Relaxed surfaces of Pt6Ni26BGe30Sb (Pm)

Miller indices refer to the conventional cell with roughly a = 10.7 Å, b = 7.0 Å, c = 11.8 Å, beta = 90.0°. A slab's termination, or an adsorbate's site, needn't be the most stable one. Unless it was free, the lattice is the bulk crystal's, which may come from another functional.

A (011) slab (2 B, 60 Ge, 52 Ni, 12 Pt and 2 Sb atoms), relaxed in r2SCAN with the first 48 atoms held:
128
Lattice="10.761 0 0 0.0629 13.747 0 0 0 25.4198" pbc="T T F"
Ni 8.02 7.049 11.041
Ni 2.706 0.217 11.066
Ni 8.012 0.247 11.083
Ni 5.424 3.647 11.076
Ni 10.745 3.735 11.061
Ni 2.721 7.067 11.052
Ni 5.393 10.5 11.067
Pt 10.781 10.462 11.295
Ni 2.782 11.095 11.348
Ni 10.713 0.741 11.375
Ni 5.335 0.81 11.415
Ni 8.089 4.216 11.412
Ni 2.794 4.311 11.401
Ni 5.346 7.601 11.366
Ni 10.777 7.632 11.385
Pt 8.08 11.067 11.388
Ge 7.023 2.213 12.241
Ge 6.413 5.617 12.23
Ge 1.067 5.661 12.235
Ge 1.873 9.004 12.193
Ge 6.988 8.97 12.173
Ge 1.171 12.544 12.231
Ge 6.346 12.559 12.236
Sb 1.663 2.261 12.269
Ge 9.083 0.547 13.21
Ge 4.381 3.892 13.23
Ge 9.737 3.893 13.231
Ge 9.124 7.196 13.151
Ge 3.771 7.282 13.224
B 9.568 10.654 13.164
Ge 4.354 10.753 13.222
Ge 3.774 0.449 13.255
Pt 10.781 8.926 13.902
Ni 8.046 5.274 14.043
Ni 5.393 8.746 14.047
Pt 8.227 12.099 14.015
Ni 5.424 1.89 14.06
Ni 10.745 1.919 14.145
Ni 2.702 5.3 14.059
Ni 2.786 12.22 14.086
Ni 8.089 2.46 14.395
Ni 5.358 5.834 14.373
Ni 10.777 5.846 14.38
Ni 2.782 9.28 14.43
Pt 8.08 9.302 14.387
Pt 0.147 12.836 14.449
Ni 5.432 12.785 14.419
Ni 2.794 2.497 14.483
Ge 8.993 3.981 7.231
Ge 9.061 10.608 7.178
Ge 4.372 0.374 7.318
Ge 9.83 7.249 7.331
Ge 4.408 7.262 7.346
Ge 3.68 3.854 7.353
Ge 3.696 10.688 7.376
B 9.719 0.442 7.871
Pt 10.772 12.243 8.081
Ni 2.768 1.825 8.225
Pt 8.063 1.816 8.152
Ni 5.344 5.256 8.216
Ni 8.136 8.644 8.174
Ni 5.366 12.104 8.228
Pt 8.135 12.79 8.238
Pt 10.717 2.371 8.263
Ni 10.731 5.244 8.263
Ni 2.753 8.645 8.257
Ni 5.317 2.48 8.402
Ni 8.163 5.925 8.444
Ni 5.316 9.302 8.431
Ni 10.713 9.289 8.401
Ni 2.797 5.91 8.48
Ni 2.842 12.726 8.469
Ge 1.701 3.91 9.135
Ge 6.425 7.301 9.108
Ge 1.681 10.683 9.12
Ge 7.066 10.668 9.053
Ge 1.135 0.429 9.188
Ge 6.273 0.433 9.18
Ge 7.025 3.942 9.156
Ge 1.045 7.29 9.16
Ge 3.811 2.232 10.239
Ge 9.161 8.951 10.195
Ge 4.377 5.648 10.268
Ge 9.694 5.673 10.273
Ge 3.805 9.061 10.259
Ge 4.37 12.507 10.279
Ge 9.785 12.566 10.341
Ge 9.102 2.254 10.367
Ge 1.662 7.296 15.147
Ge 7.004 0.483 15.2
Ge 1.086 3.902 15.195
Ge 6.452 3.871 15.179
Ge 6.979 7.225 15.155
Ge 1.19 10.768 15.218
Ge 6.371 10.783 15.231
Ge 1.738 0.567 15.27
Ge 4.414 2.252 16.316
Ge 9.104 5.555 16.292
Ge 3.731 5.673 16.295
Ge 4.407 9.097 16.303
Ge 3.779 12.58 16.335
Ge 9.737 2.228 16.373
Ge 9.84 9.258 16.383
Ge 9.174 12.583 16.441
Ni 5.458 0.223 17.019
Ni 2.661 3.644 16.994
Ni 7.979 3.605 17.022
Ni 5.444 7.064 17.008
Ni 2.718 10.535 17
Ni 0.134 0.243 17.097
Pt 0.103 7.067 17.138
Ni 8.002 10.58 17.051
Ni 8.014 0.878 17.229
Ni 0.097 4.273 17.244
Ni 5.422 4.295 17.194
Ni 2.721 7.743 17.175
Ni 2.744 0.901 17.278
Pt 8.046 7.76 17.294
Ni 0.153 11.215 17.256
Ni 5.44 11.199 17.261
Ge 1.032 2.268 18.077
Ge 6.338 2.262 18.142
Ge 7.118 12.604 18.131
Ge 1.853 5.642 18.2
Ge 7.077 5.626 18.156
Ge 1.123 9.211 18.185
Ge 6.301 9.21 18.219
Sb 1.871 12.563 18.496

A (011) slab (2 B, 60 Ge, 52 Ni, 12 Pt and 2 Sb atoms), relaxed in r2SCAN with the first 64 atoms held:
128
Lattice="10.761 0 0 0.0629 13.747 0 0 0 25.4198" pbc="T T F"
Ge 9.061 10.608 5.928
Ge 8.993 3.981 5.981
Ge 4.372 0.374 6.068
Ge 3.68 3.854 6.103
Ge 9.83 7.249 6.081
Ge 4.408 7.262 6.096
Ge 3.696 10.688 6.126
B 9.719 0.442 6.621
Pt 10.772 12.243 6.831
Pt 8.063 1.816 6.902
Ni 8.136 8.644 6.924
Ni 2.768 1.825 6.975
Pt 10.717 2.371 7.013
Ni 10.731 5.244 7.013
Ni 5.344 5.256 6.966
Ni 2.753 8.645 7.007
Ni 5.366 12.104 6.978
Pt 8.135 12.79 6.988
Ni 5.317 2.48 7.152
Ni 2.797 5.91 7.23
Ni 8.163 5.925 7.194
Ni 5.316 9.302 7.181
Ni 10.713 9.289 7.151
Ni 2.842 12.726 7.219
Ge 7.066 10.668 7.803
Ge 1.135 0.429 7.938
Ge 6.273 0.433 7.93
Ge 1.701 3.91 7.885
Ge 7.025 3.942 7.906
Ge 1.045 7.29 7.91
Ge 6.425 7.301 7.858
Ge 1.681 10.683 7.87
Ge 9.161 8.951 8.945
Ge 3.811 2.232 8.989
Ge 4.377 5.648 9.018
Ge 9.694 5.673 9.023
Ge 3.805 9.061 9.009
Ge 4.37 12.507 9.029
Ge 9.102 2.254 9.117
Ge 9.785 12.566 9.091
Ni 2.706 0.217 9.816
Ni 8.012 0.247 9.833
Ni 5.424 3.647 9.826
Ni 10.745 3.735 9.811
Ni 8.02 7.049 9.791
Ni 2.721 7.067 9.802
Ni 5.393 10.5 9.817
Pt 10.781 10.462 10.045
Ni 10.713 0.741 10.125
Ni 5.346 7.601 10.116
Ni 10.777 7.632 10.135
Ni 2.782 11.095 10.098
Pt 8.08 11.067 10.138
Ni 5.335 0.81 10.165
Ni 8.089 4.216 10.162
Ni 2.794 4.311 10.151
Ge 1.873 9.004 10.943
Ge 6.988 8.97 10.923
Ge 7.023 2.213 10.991
Sb 1.663 2.261 11.019
Ge 6.413 5.617 10.98
Ge 1.067 5.661 10.985
Ge 1.171 12.544 10.981
Ge 6.346 12.559 10.986
Ge 9.118 7.269 11.905
Ge 3.778 0.503 12.01
Ge 9.108 0.601 11.97
Ge 4.367 3.956 11.983
Ge 9.732 3.95 11.998
Ge 3.798 7.347 11.981
Ge 4.359 10.811 11.976
B 9.616 10.751 11.957
Pt 10.792 8.986 12.673
Ni 5.413 1.966 12.81
Ni 2.712 5.389 12.826
Ni 5.405 8.813 12.836
Pt 8.21 12.179 12.793
Ni 8.079 5.36 12.851
Ni 2.798 12.29 12.874
Ni 10.736 2.001 12.974
Ni 8.122 2.497 13.117
Ni 5.353 5.886 13.119
Ni 10.746 5.918 13.085
Pt 8.112 9.376 13.095
Ni 5.397 12.824 13.144
Ni 2.805 2.542 13.216
Ni 2.828 9.342 13.154
Pt 0.108 12.842 13.175
Ge 6.984 0.539 13.94
Ge 6.473 3.922 13.916
Ge 1.096 3.98 13.943
Ge 6.984 7.299 13.908
Ge 1.655 7.359 13.894
Ge 1.72 0.597 14.001
Ge 1.219 10.813 13.976
Ge 6.382 10.835 13.985
Ge 3.735 5.747 15.049
Ge 4.415 2.32 15.058
Ge 9.118 5.627 15.063
Ge 4.41 9.165 15.072
Ge 9.84 9.324 15.137
Ge 3.784 12.645 15.102
Ge 9.724 2.304 15.16
Ge 9.169 12.654 15.216
Ni 2.666 3.715 15.735
Ni 0.134 0.313 15.825
Ni 5.456 0.292 15.77
Ni 7.971 3.681 15.778
Ni 5.45 7.132 15.76
Ni 2.726 10.602 15.768
Ni 8.008 10.648 15.799
Ni 5.425 4.363 15.925
Pt 0.11 7.14 15.899
Ni 2.72 7.812 15.925
Ni 7.998 0.949 15.973
Ni 2.742 0.97 16.004
Ni 0.109 4.346 16.003
Ni 0.16 11.283 15.996
Ni 5.448 11.266 16.014
Pt 8.05 7.83 16.052
Ge 1.046 2.335 16.817
Ge 6.327 2.335 16.896
Ge 7.071 5.693 16.904
Ge 1.124 9.283 16.944
Ge 7.115 12.675 16.891
Ge 1.863 5.713 16.956
Ge 6.311 9.284 16.979
Sb 1.863 12.646 17.244

A (011) slab (2 B, 60 Ge, 52 Ni, 12 Pt and 2 Sb atoms), relaxed in r2SCAN with the first 64 atoms held:
128
Lattice="10.761 0 0 0.0629 13.747 0 0 0 25.4198" pbc="T T F"
Sb 1.871 12.563 5.674
Ge 6.338 2.262 6.028
Ge 1.853 5.642 5.97
Ge 7.077 5.626 6.014
Ge 1.123 9.211 5.985
Ge 6.301 9.21 5.951
Ge 7.118 12.604 6.039
Ge 1.032 2.268 6.092
Ni 2.744 0.901 6.892
Ni 8.014 0.878 6.941
Ni 0.097 4.273 6.926
Pt 8.046 7.76 6.875
Ni 0.153 11.215 6.914
Ni 5.44 11.199 6.909
Ni 5.422 4.295 6.976
Pt 0.103 7.067 7.032
Ni 2.721 7.743 6.994
Ni 0.134 0.243 7.072
Ni 7.979 3.605 7.148
Ni 8.002 10.58 7.119
Ni 5.458 0.223 7.151
Ni 2.661 3.644 7.176
Ni 5.444 7.064 7.162
Ni 2.718 10.535 7.17
Ge 9.174 12.583 7.728
Ge 9.737 2.228 7.797
Ge 9.84 9.258 7.787
Ge 3.779 12.58 7.835
Ge 4.414 2.252 7.854
Ge 9.104 5.555 7.878
Ge 3.731 5.673 7.874
Ge 4.407 9.097 7.866
Ge 1.738 0.567 8.9
Ge 6.371 10.783 8.938
Ge 7.004 0.483 8.97
Ge 1.086 3.902 8.975
Ge 6.452 3.871 8.991
Ge 6.979 7.225 9.014
Ge 1.662 7.296 9.023
Ge 1.19 10.768 8.952
Ni 2.794 2.497 9.687
Ni 2.782 9.28 9.739
Pt 0.147 12.836 9.721
Ni 8.089 2.46 9.775
Ni 5.358 5.834 9.797
Ni 10.777 5.846 9.79
Pt 8.08 9.302 9.783
Ni 5.432 12.785 9.751
Ni 10.745 1.919 10.025
Ni 5.424 1.89 10.11
Ni 2.702 5.3 10.111
Ni 8.046 5.274 10.126
Ni 5.393 8.746 10.123
Ni 2.786 12.22 10.084
Pt 8.227 12.099 10.155
Pt 10.781 8.926 10.267
Ge 3.774 0.449 10.914
Ge 4.381 3.892 10.94
Ge 9.737 3.893 10.939
Ge 3.771 7.282 10.946
Ge 4.354 10.753 10.948
Ge 9.083 0.547 10.96
Ge 9.124 7.196 11.019
B 9.568 10.654 11.006
Sb 1.631 2.192 11.923
Ge 7.017 2.176 11.932
Ge 1.081 5.603 11.944
Ge 6.416 5.558 11.94
Ge 1.15 12.5 11.943
Ge 6.367 12.514 11.936
Ge 6.976 8.911 11.992
Ge 1.867 8.956 11.976
Ni 5.366 0.744 12.785
Ni 8.077 4.161 12.807
Ni 5.364 7.521 12.827
Ni 0.041 7.553 12.788
Pt 10.783 10.412 12.818
Ni 2.757 11.037 12.834
Pt 8.056 10.982 12.811
Ni 10.7 0.666 12.918
Ni 2.73 4.218 12.862
Ni 2.676 0.16 13.067
Ni 8.006 0.217 13.061
Ni 5.436 3.602 13.067
Ni 10.762 3.698 13.118
Ni 2.703 7.021 13.098
Ni 7.996 6.994 13.094
Ni 5.421 10.478 13.083
Ge 9.103 2.214 13.824
Ge 9.752 12.489 13.849
Ge 3.819 2.169 13.932
Ge 4.361 5.586 13.895
Ge 9.684 5.63 13.898
Ge 3.824 9.017 13.892
Ge 4.354 12.461 13.883
Ge 9.179 8.882 13.966
Ge 1.144 0.356 15.023
Ge 6.278 0.365 15.002
Ge 7.013 3.874 15.032
Ge 1.041 7.225 15.013
Ge 1.674 10.617 15.045
Ge 1.689 3.834 15.076
Ge 6.427 7.233 15.063
Ge 7.064 10.599 15.137
Ni 2.793 5.842 15.681
Ni 8.159 5.857 15.73
Ni 5.314 9.232 15.737
Ni 2.846 12.652 15.714
Ni 5.313 2.409 15.781
Ni 10.711 9.222 15.773
Pt 10.707 2.298 15.935
Ni 10.718 5.18 15.911
Ni 2.756 8.578 15.889
Ni 5.361 12.036 15.932
Pt 8.056 1.749 16.036
Ni 2.778 1.756 15.958
Ni 5.334 5.193 15.953
Ni 8.14 8.573 15.987
Pt 8.133 12.721 15.954
Pt 10.768 12.162 16.098
B 9.717 0.371 16.314
Ge 3.683 3.79 16.829
Ge 4.4 7.197 16.818
Ge 9.827 7.182 16.847
Ge 3.694 10.615 16.789
Ge 4.379 0.302 16.864
Ge 8.986 3.916 16.951
Ge 9.059 10.53 17.004

A (011) slab with H2O added as an adsorbate (2 B, 60 Ge, 2 H, 52 Ni, 1 O, 12 Pt and 2 Sb atoms), relaxed in r2SCAN with the first 64 atoms held:
131
Lattice="10.761 0 0 0.0629 13.747 0 0 0 25.4198" pbc="T T F"
Sb 1.871 12.563 5.674
Ge 6.338 2.262 6.028
Ge 1.853 5.642 5.97
Ge 7.077 5.626 6.014
Ge 1.123 9.211 5.985
Ge 6.301 9.21 5.951
Ge 7.118 12.604 6.039
Ge 1.032 2.268 6.092
Ni 2.744 0.901 6.892
Ni 8.014 0.878 6.941
Ni 0.097 4.273 6.926
Pt 8.046 7.76 6.875
Ni 0.153 11.215 6.914
Ni 5.44 11.199 6.909
Ni 5.422 4.295 6.976
Pt 0.103 7.067 7.032
Ni 2.721 7.743 6.994
Ni 0.134 0.243 7.072
Ni 7.979 3.605 7.148
Ni 8.002 10.58 7.119
Ni 5.458 0.223 7.151
Ni 2.661 3.644 7.176
Ni 5.444 7.064 7.162
Ni 2.718 10.535 7.17
Ge 9.174 12.583 7.728
Ge 9.737 2.228 7.797
Ge 9.84 9.258 7.787
Ge 3.779 12.58 7.835
Ge 4.414 2.252 7.854
Ge 9.104 5.555 7.878
Ge 3.731 5.673 7.874
Ge 4.407 9.097 7.866
Ge 1.738 0.567 8.9
Ge 6.371 10.783 8.938
Ge 7.004 0.483 8.97
Ge 1.086 3.902 8.975
Ge 6.452 3.871 8.991
Ge 6.979 7.225 9.014
Ge 1.662 7.296 9.023
Ge 1.19 10.768 8.952
Ni 2.794 2.497 9.687
Ni 2.782 9.28 9.739
Pt 0.147 12.836 9.721
Ni 8.089 2.46 9.775
Ni 5.358 5.834 9.797
Ni 10.777 5.846 9.79
Pt 8.08 9.302 9.783
Ni 5.432 12.785 9.751
Ni 10.745 1.919 10.025
Ni 5.424 1.89 10.11
Ni 2.702 5.3 10.111
Ni 8.046 5.274 10.126
Ni 5.393 8.746 10.123
Ni 2.786 12.22 10.084
Pt 8.227 12.099 10.155
Pt 10.781 8.926 10.267
Ge 3.774 0.449 10.914
Ge 4.381 3.892 10.94
Ge 9.737 3.893 10.939
Ge 3.771 7.282 10.946
Ge 4.354 10.753 10.948
Ge 9.083 0.547 10.96
Ge 9.124 7.196 11.019
B 9.568 10.654 11.006
Sb 1.628 2.191 11.923
Ge 7.018 2.177 11.928
Ge 1.077 5.598 11.943
Ge 6.418 5.552 11.937
Ge 1.146 12.51 11.948
Ge 6.367 12.516 11.935
Ge 6.979 8.912 11.991
Ge 1.861 8.956 11.975
Ni 5.364 0.747 12.784
Ni 2.741 4.224 12.839
Ni 8.079 4.161 12.801
Ni 5.369 7.518 12.823
Ni 0.04 7.553 12.791
Pt 10.781 10.423 12.822
Ni 2.759 11.039 12.819
Pt 8.056 10.985 12.813
Ni 10.699 0.674 12.931
Ni 2.669 0.163 13.087
Ni 7.997 0.218 13.051
Ni 5.439 3.599 13.066
Ni 10.761 3.694 13.12
Ni 2.706 7.019 13.093
Ni 7.995 6.993 13.093
Ni 5.423 10.478 13.08
Ge 9.096 2.211 13.828
Ge 3.815 2.172 13.924
Ge 4.361 5.581 13.899
Ge 9.68 5.626 13.896
Ge 3.832 9.013 13.892
Ge 4.351 12.462 13.882
Ge 9.732 12.507 13.868
Ge 9.177 8.884 13.966
Ge 6.303 0.353 14.999
Ge 1.711 3.855 15.048
Ge 7.015 3.869 15.029
Ge 1.048 7.218 15.017
Ge 1.709 10.582 15.023
Ge 1.08 0.334 15.068
Ge 6.428 7.23 15.062
Ge 7.077 10.601 15.147
Ni 2.805 5.845 15.698
Ni 8.158 5.853 15.729
Ni 5.322 9.233 15.734
Ni 2.838 12.649 15.711
Ni 5.313 2.397 15.765
Ni 10.717 9.211 15.764
Ni 2.763 1.748 15.939
Pt 10.725 2.35 15.881
Ni 10.722 5.18 15.903
Ni 2.771 8.566 15.89
Ni 5.363 12.032 15.923
Pt 8.063 1.747 16.032
Ni 5.336 5.188 15.954
Ni 8.14 8.571 15.988
Pt 8.159 12.719 15.973
Pt 10.799 12.062 16.058
B 9.705 0.373 16.598
Ge 4.373 0.303 16.839
Ge 3.681 3.777 16.833
Ge 4.421 7.197 16.834
Ge 9.832 7.179 16.841
Ge 3.7 10.609 16.801
Ge 8.989 3.912 16.948
Ge 9.067 10.519 17.021
O 10.049 0.422 18.18
H 10.674 1.165 18.294
H 10.558 13.336 18.424

A (011) slab with H2O added as an adsorbate (2 B, 60 Ge, 2 H, 52 Ni, 1 O, 12 Pt and 2 Sb atoms), relaxed in r2SCAN with the first 64 atoms held:
131
Lattice="10.761 0 0 0.0629 13.747 0 0 0 25.4198" pbc="T T F"
Ge 9.061 10.608 5.928
Ge 8.993 3.981 5.981
Ge 4.372 0.374 6.068
Ge 3.68 3.854 6.103
Ge 9.83 7.249 6.081
Ge 4.408 7.262 6.096
Ge 3.696 10.688 6.126
B 9.719 0.442 6.621
Pt 10.772 12.243 6.831
Pt 8.063 1.816 6.902
Ni 8.136 8.644 6.924
Ni 2.768 1.825 6.975
Pt 10.717 2.371 7.013
Ni 10.731 5.244 7.013
Ni 5.344 5.256 6.966
Ni 2.753 8.645 7.007
Ni 5.366 12.104 6.978
Pt 8.135 12.79 6.988
Ni 5.317 2.48 7.152
Ni 2.797 5.91 7.23
Ni 8.163 5.925 7.194
Ni 5.316 9.302 7.181
Ni 10.713 9.289 7.151
Ni 2.842 12.726 7.219
Ge 7.066 10.668 7.803
Ge 1.135 0.429 7.938
Ge 6.273 0.433 7.93
Ge 1.701 3.91 7.885
Ge 7.025 3.942 7.906
Ge 1.045 7.29 7.91
Ge 6.425 7.301 7.858
Ge 1.681 10.683 7.87
Ge 9.161 8.951 8.945
Ge 3.811 2.232 8.989
Ge 4.377 5.648 9.018
Ge 9.694 5.673 9.023
Ge 3.805 9.061 9.009
Ge 4.37 12.507 9.029
Ge 9.102 2.254 9.117
Ge 9.785 12.566 9.091
Ni 2.706 0.217 9.816
Ni 8.012 0.247 9.833
Ni 5.424 3.647 9.826
Ni 10.745 3.735 9.811
Ni 8.02 7.049 9.791
Ni 2.721 7.067 9.802
Ni 5.393 10.5 9.817
Pt 10.781 10.462 10.045
Ni 10.713 0.741 10.125
Ni 5.346 7.601 10.116
Ni 10.777 7.632 10.135
Ni 2.782 11.095 10.098
Pt 8.08 11.067 10.138
Ni 5.335 0.81 10.165
Ni 8.089 4.216 10.162
Ni 2.794 4.311 10.151
Ge 1.873 9.004 10.943
Ge 6.988 8.97 10.923
Ge 7.023 2.213 10.991
Sb 1.663 2.261 11.019
Ge 6.413 5.617 10.98
Ge 1.067 5.661 10.985
Ge 1.171 12.544 10.981
Ge 6.346 12.559 10.986
Ge 9.115 7.263 11.902
Ge 3.774 0.499 12.007
Ge 9.123 0.611 11.978
Ge 9.744 3.946 12.005
Ge 4.351 3.953 11.984
Ge 3.794 7.341 11.98
Ge 4.368 10.804 11.976
B 9.617 10.753 11.955
Pt 10.788 8.976 12.673
Ni 5.401 1.962 12.795
Ni 2.691 5.378 12.836
Ni 5.413 8.8 12.836
Pt 8.212 12.179 12.789
Ni 8.087 5.35 12.85
Ni 2.802 12.276 12.869
Ni 10.752 2.013 13.019
Ni 8.127 2.498 13.116
Ni 5.351 5.892 13.107
Ni 10.746 5.928 13.081
Ni 2.837 9.339 13.149
Pt 8.114 9.375 13.088
Ni 5.4 12.821 13.14
Ni 2.773 2.555 13.238
Pt 0.11 12.835 13.176
Ge 6.984 0.543 13.939
Ge 6.461 3.921 13.897
Ge 7 7.287 13.912
Ge 1.665 7.356 13.88
Ge 1.729 0.583 13.991
Ge 1.062 4.003 14.036
Ge 1.22 10.802 13.974
Ge 6.391 10.834 13.986
Ge 4.431 2.315 15.041
Ge 3.755 5.748 15.018
Ge 9.142 5.588 15.058
Ge 4.431 9.163 15.069
Ge 9.839 9.312 15.134
Ge 3.802 12.612 15.094
Ge 9.72 2.298 15.192
Ge 9.162 12.648 15.215
Ni 7.936 3.655 15.747
Ni 0.145 0.291 15.813
Ni 5.459 0.28 15.768
Ni 2.697 3.721 15.771
Ni 5.464 7.128 15.753
Ni 2.73 10.581 15.761
Ni 8.013 10.634 15.803
Ni 5.41 4.347 15.917
Pt 0.125 7.131 15.875
Ni 2.733 7.823 15.905
Ni 2.801 0.92 15.973
Ni 7.984 0.941 15.982
Ni 5.462 11.241 16.022
Ni 0.156 11.273 15.988
Pt 8.068 7.804 16.063
Ni 0.136 4.331 16.174
Ge 1.125 2.257 16.766
Ge 6.305 2.324 16.916
Ge 7.059 5.665 16.9
Ge 1.958 5.761 16.95
Ge 1.125 9.272 16.944
Ge 7.116 12.665 16.895
Ge 6.325 9.255 16.983
Sb 1.87 12.62 17.237
H 9.27 3.978 18.171
O 10.083 4.505 18.206
H 9.765 5.42 18.246

A (011) slab with NH3 added as an adsorbate (2 B, 60 Ge, 3 H, 1 N, 52 Ni, 12 Pt and 2 Sb atoms), relaxed in r2SCAN with the first 64 atoms held:
132
Lattice="10.761 0 0 0.0629 13.747 0 0 0 25.4198" pbc="T T F"
Sb 1.871 12.563 5.674
Ge 6.338 2.262 6.028
Ge 1.853 5.642 5.97
Ge 7.077 5.626 6.014
Ge 1.123 9.211 5.985
Ge 6.301 9.21 5.951
Ge 7.118 12.604 6.039
Ge 1.032 2.268 6.092
Ni 2.744 0.901 6.892
Ni 8.014 0.878 6.941
Ni 0.097 4.273 6.926
Pt 8.046 7.76 6.875
Ni 0.153 11.215 6.914
Ni 5.44 11.199 6.909
Ni 5.422 4.295 6.976
Pt 0.103 7.067 7.032
Ni 2.721 7.743 6.994
Ni 0.134 0.243 7.072
Ni 7.979 3.605 7.148
Ni 8.002 10.58 7.119
Ni 5.458 0.223 7.151
Ni 2.661 3.644 7.176
Ni 5.444 7.064 7.162
Ni 2.718 10.535 7.17
Ge 9.174 12.583 7.728
Ge 9.737 2.228 7.797
Ge 9.84 9.258 7.787
Ge 3.779 12.58 7.835
Ge 4.414 2.252 7.854
Ge 9.104 5.555 7.878
Ge 3.731 5.673 7.874
Ge 4.407 9.097 7.866
Ge 1.738 0.567 8.9
Ge 6.371 10.783 8.938
Ge 7.004 0.483 8.97
Ge 1.086 3.902 8.975
Ge 6.452 3.871 8.991
Ge 6.979 7.225 9.014
Ge 1.662 7.296 9.023
Ge 1.19 10.768 8.952
Ni 2.794 2.497 9.687
Ni 2.782 9.28 9.739
Pt 0.147 12.836 9.721
Ni 8.089 2.46 9.775
Ni 5.358 5.834 9.797
Ni 10.777 5.846 9.79
Pt 8.08 9.302 9.783
Ni 5.432 12.785 9.751
Ni 10.745 1.919 10.025
Ni 5.424 1.89 10.11
Ni 2.702 5.3 10.111
Ni 8.046 5.274 10.126
Ni 5.393 8.746 10.123
Ni 2.786 12.22 10.084
Pt 8.227 12.099 10.155
Pt 10.781 8.926 10.267
Ge 3.774 0.449 10.914
Ge 4.381 3.892 10.94
Ge 9.737 3.893 10.939
Ge 3.771 7.282 10.946
Ge 4.354 10.753 10.948
Ge 9.083 0.547 10.96
Ge 9.124 7.196 11.019
B 9.568 10.654 11.006
Sb 1.629 2.189 11.923
Ge 7.019 2.176 11.928
Ge 1.077 5.598 11.943
Ge 6.419 5.552 11.936
Ge 1.147 12.509 11.949
Ge 6.368 12.514 11.935
Ge 6.978 8.912 11.991
Ge 1.86 8.955 11.975
Ni 5.364 0.745 12.779
Ni 2.741 4.224 12.835
Ni 8.08 4.16 12.8
Ni 5.368 7.517 12.823
Ni 0.04 7.553 12.791
Pt 10.78 10.423 12.82
Ni 2.758 11.037 12.818
Pt 8.056 10.983 12.816
Ni 10.702 0.67 12.928
Ni 2.667 0.163 13.09
Ni 7.997 0.218 13.052
Ni 5.441 3.598 13.064
Ni 10.762 3.696 13.114
Ni 2.705 7.018 13.093
Ni 7.994 6.993 13.093
Ni 5.424 10.476 13.08
Ge 9.105 2.208 13.829
Ge 3.818 2.171 13.921
Ge 4.36 5.58 13.899
Ge 9.679 5.625 13.896
Ge 3.831 9.012 13.892
Ge 4.35 12.461 13.88
Ge 9.733 12.507 13.873
Ge 9.177 8.883 13.965
Ge 6.3 0.351 14.996
Ge 1.711 3.858 15.042
Ge 7.016 3.864 15.029
Ge 1.045 7.218 15.018
Ge 1.707 10.58 15.021
Ge 1.067 0.334 15.08
Ge 6.426 7.227 15.061
Ge 7.076 10.601 15.149
Ni 2.804 5.846 15.697
Ni 8.156 5.849 15.73
Ni 5.321 9.231 15.735
Ni 2.833 12.65 15.706
Ni 5.31 2.394 15.765
Ni 10.712 9.212 15.765
Ni 2.761 1.747 15.93
Pt 10.722 2.361 15.866
Ni 10.718 5.18 15.904
Ni 2.77 8.565 15.89
Ni 5.36 12.031 15.923
Pt 8.059 1.743 16.025
Ni 5.335 5.184 15.952
Ni 8.136 8.569 15.987
Pt 8.155 12.717 15.968
Pt 10.797 12.06 16.055
B 9.716 0.382 16.64
Ge 4.368 0.302 16.838
Ge 3.677 3.774 16.832
Ge 4.421 7.195 16.833
Ge 9.828 7.177 16.84
Ge 3.696 10.609 16.799
Ge 8.988 3.906 16.953
Ge 9.063 10.519 17.021
N 10.021 0.412 18.223
H 0.264 0.362 18.392
H 9.672 1.279 18.632
H 9.638 13.366 18.685
